Relaxed structures: R3m KNO3(11-20) on F-43m ZnTe(110)

3 cells of KNO3(11-20) on 3 of ZnTe(110), with [1-10-1] along [1-10]; the film is strained by +3.4% and −2.1% in the plane and −0.2% along its normal. The learned potential PET-MAD placed the film on the substrate, for up to three pairs of terminations. DFT then relaxed up to 6 Å on each side of the interface, with the rest of the substrate held and the rest of the film rigid, and the same atoms of each slab alone.

The interface (21 K, 21 N, 63 O, 27 Te and 27 Zn atoms), relaxed in r2SCAN+rVV10:
159
Lattice="4.303 0 0 0 18.256 0 0 0 50.4" pbc="T T F"
Te 2.148 4.4 6.512
Te 2.148 10.485 6.512
Te 2.148 16.57 6.512
Zn 4.298 5.62 7.24
Zn 4.298 11.705 7.24
Zn 4.298 17.79 7.24
Zn 2.15 3.059 8.773
Zn 2.15 9.144 8.773
Zn 2.15 15.23 8.773
Te 4.3 1.528 8.878
Te 4.3 7.614 8.878
Te 4.3 13.699 8.878
Te 2.152 4.547 10.981
Zn 0.001 6.075 11.025
Te 2.152 10.633 10.981
Zn 0.001 12.16 11.025
Te 2.152 16.718 10.981
Zn 0.001 18.245 11.025
Te 0 1.521 13.147
Zn 2.151 3.043 13.147
Te 0 7.607 13.147
Zn 2.151 9.128 13.147
Te 0 13.692 13.147
Zn 2.151 15.213 13.147
Zn 0 0 15.299
Te 2.151 4.564 15.299
Zn 0 6.085 15.299
Te 2.151 10.649 15.299
Zn 0 12.171 15.299
Te 2.151 16.735 15.299
Te 0 1.521 17.45
Zn 2.151 3.043 17.45
Te 0 7.607 17.45
Zn 2.151 9.128 17.45
Te 0 13.692 17.45
Zn 2.151 15.213 17.45
Zn 4.293 0.02 19.615
Te 2.156 4.569 19.613
Zn 0.003 6.098 19.614
Te 2.165 10.627 19.612
Zn 0.021 12.143 19.584
Te 2.149 16.76 19.564
Te 0.117 13.706 21.704
Zn 2.28 15.227 21.678
Te 4.274 1.532 21.782
Zn 2.092 3.068 21.778
Te 4.26 7.633 21.774
Zn 2.131 9.178 21.821
Zn 3.967 5.877 23.687
Zn 0.057 12.047 23.696
Zn 0.312 18.008 23.674
Te 2.448 16.595 23.861
Te 1.821 4.429 24.005
Te 2.215 10.622 24.014
O 3.42 7.201 25.362
O 3.845 13.289 25.617
O 0.252 0.755 25.671
N 3.187 6.656 26.484
K 0.552 9.169 26.623
K 3.424 3.036 26.692
N 3.974 12.684 26.728
K 1.695 14.999 26.669
N 0.727 0.35 26.774
O 3.771 5.607 26.797
O 1.575 17.707 26.829
O 0.527 11.792 26.854
O 2.388 7.205 27.277
O 3.265 13.028 27.699
O 0.333 0.911 27.829
O 3.866 15.931 28.35
O 1.223 3.913 28.365
O 2.666 9.984 28.354
O 2.659 2.679 29.425
N 1.673 3.454 29.438
K 4.096 6.052 29.435
O 4.154 8.781 29.377
N 3.14 9.526 29.412
K 1.233 12.095 29.447
O 1.098 14.796 29.389
N 0.101 15.562 29.416
K 2.588 18.205 29.409
O 1.169 3.801 30.535
O 2.634 9.838 30.52
O 3.979 15.98 30.521
O 0.391 0.675 31.032
O 1.825 6.761 31.032
O 3.26 12.846 31.032
N 0.955 0.438 32.132
K 3.372 2.975 32.13
O 3.566 6.078 32.132
N 2.389 6.524 32.132
K 0.503 9.06 32.13
O 0.698 12.163 32.132
N 3.824 12.609 32.132
K 1.938 15.145 32.13
O 2.132 18.248 32.132
O 0.392 0.678 33.23
O 1.826 6.764 33.23
O 3.26 12.849 33.23
O 1.108 3.718 33.745
O 2.542 9.803 33.745
O 3.977 15.889 33.745
O 2.849 3.035 34.844
N 1.672 3.481 34.844
K 4.089 6.017 34.843
O 4.284 9.12 34.844
N 3.106 9.566 34.844
K 1.22 12.102 34.843
O 1.415 15.206 34.844
N 0.238 15.652 34.844
K 2.655 18.188 34.843
O 1.109 3.721 35.942
O 2.543 9.806 35.942
O 3.977 15.892 35.942
O 0.391 0.675 36.458
O 1.825 6.761 36.458
O 3.26 12.846 36.458
N 0.955 0.438 37.557
K 3.372 2.975 37.556
O 3.566 6.078 37.557
N 2.389 6.524 37.557
K 0.503 9.06 37.556
O 0.698 12.163 37.557
N 3.824 12.609 37.557
K 1.938 15.145 37.556
O 2.132 18.248 37.557
O 0.392 0.678 38.655
O 1.826 6.764 38.655
O 3.26 12.849 38.655
O 1.139 3.784 39.182
O 2.573 9.87 39.182
O 4.008 15.955 39.182
O 2.61 2.659 40.308
N 1.602 3.406 40.282
K 4.09 6.028 40.288
O 4.044 8.744 40.308
N 3.037 9.491 40.282
K 1.221 12.113 40.288
O 1.175 14.83 40.308
N 0.168 15.576 40.282
K 2.656 18.198 40.288
O 1.099 3.807 41.351
O 2.533 9.892 41.351
O 3.967 15.978 41.351
O 0.405 0.805 41.922
O 1.839 6.891 41.922
O 3.273 12.976 41.922
N 1.133 0.639 42.934
N 2.567 6.725 42.934
N 4.001 12.81 42.934
K 3.329 3.04 42.998
O 3.302 5.718 43.009
K 0.461 9.125 42.998
O 0.434 11.804 43.009
K 1.895 15.21 42.998
O 1.868 17.889 43.009
O 1.146 1.503 43.839
O 2.58 7.589 43.839
O 4.014 13.674 43.839

The strained slab of R3m KNO3(11-20) alone (21 K, 21 N and 63 O atoms), relaxed in r2SCAN+rVV10:
105
Lattice="4.303 0 0 0 18.256 0 0 0 32" pbc="T T F"
O 1.143 1.454 7.03
O 2.574 7.538 7.028
O 4.01 13.624 7.029
N 1.118 0.589 7.937
K 3.318 2.987 7.856
O 3.289 5.667 7.87
N 2.551 6.674 7.937
K 0.447 9.07 7.856
O 0.418 11.75 7.87
N 3.985 12.759 7.937
K 1.883 15.157 7.856
O 1.854 17.836 7.87
O 0.374 0.757 8.939
O 1.808 6.842 8.939
O 3.242 12.927 8.939
O 1.083 3.752 9.496
O 2.515 9.836 9.496
O 3.95 15.922 9.497
O 2.587 2.584 10.536
O 4.02 8.669 10.536
O 1.151 14.754 10.536
N 1.58 3.335 10.565
K 4.053 5.951 10.564
N 3.013 9.42 10.565
K 1.184 12.036 10.564
N 0.145 15.506 10.566
K 2.619 18.122 10.564
O 1.107 3.699 11.668
O 2.541 9.784 11.668
O 3.975 15.87 11.668
O 0.359 0.59 12.189
O 1.794 6.676 12.189
O 3.228 12.761 12.189
N 0.923 0.353 13.289
K 3.34 2.889 13.287
O 3.535 5.993 13.289
N 2.358 6.439 13.289
K 0.471 8.975 13.287
O 0.666 12.078 13.289
N 3.792 12.524 13.289
K 1.906 15.06 13.287
O 2.1 18.163 13.289
O 0.36 0.593 14.387
O 1.794 6.679 14.387
O 3.228 12.764 14.387
O 1.076 3.633 14.902
O 2.511 9.718 14.902
O 3.945 15.804 14.902
O 2.817 2.95 16.001
N 1.64 3.396 16.001
K 4.057 5.932 16
O 4.252 9.035 16.001
N 3.075 9.481 16.001
K 1.189 12.018 16
O 1.383 15.121 16.001
N 0.206 15.567 16.001
K 2.623 18.103 16
O 1.077 3.636 17.099
O 2.511 9.721 17.099
O 3.946 15.807 17.099
O 0.359 0.59 17.615
O 1.794 6.676 17.615
O 3.228 12.761 17.615
N 0.923 0.353 18.714
K 3.34 2.889 18.712
O 3.535 5.993 18.714
N 2.358 6.439 18.714
K 0.471 8.975 18.712
O 0.666 12.078 18.714
N 3.792 12.524 18.714
K 1.906 15.06 18.712
O 2.1 18.163 18.714
O 0.36 0.593 19.812
O 1.794 6.679 19.812
O 3.228 12.764 19.812
O 1.107 3.699 20.339
O 2.542 9.785 20.339
O 3.976 15.87 20.339
N 1.571 3.321 21.439
K 4.058 5.943 21.445
N 3.005 9.406 21.439
K 1.19 12.028 21.445
N 0.136 15.491 21.439
K 2.624 18.114 21.445
O 2.578 2.574 21.465
O 4.012 8.659 21.465
O 1.144 14.745 21.465
O 1.067 3.722 22.508
O 2.501 9.807 22.508
O 3.936 15.893 22.508
O 0.373 0.72 23.079
O 1.807 6.806 23.079
O 3.242 12.891 23.079
N 1.101 0.554 24.091
N 2.535 6.64 24.091
N 3.97 12.725 24.091
K 3.298 2.955 24.155
O 3.27 5.633 24.166
K 0.429 9.04 24.155
O 0.402 11.719 24.166
K 1.863 15.125 24.155
O 1.836 17.804 24.166
O 1.114 1.418 24.996
O 2.548 7.504 24.996
O 3.983 13.589 24.996
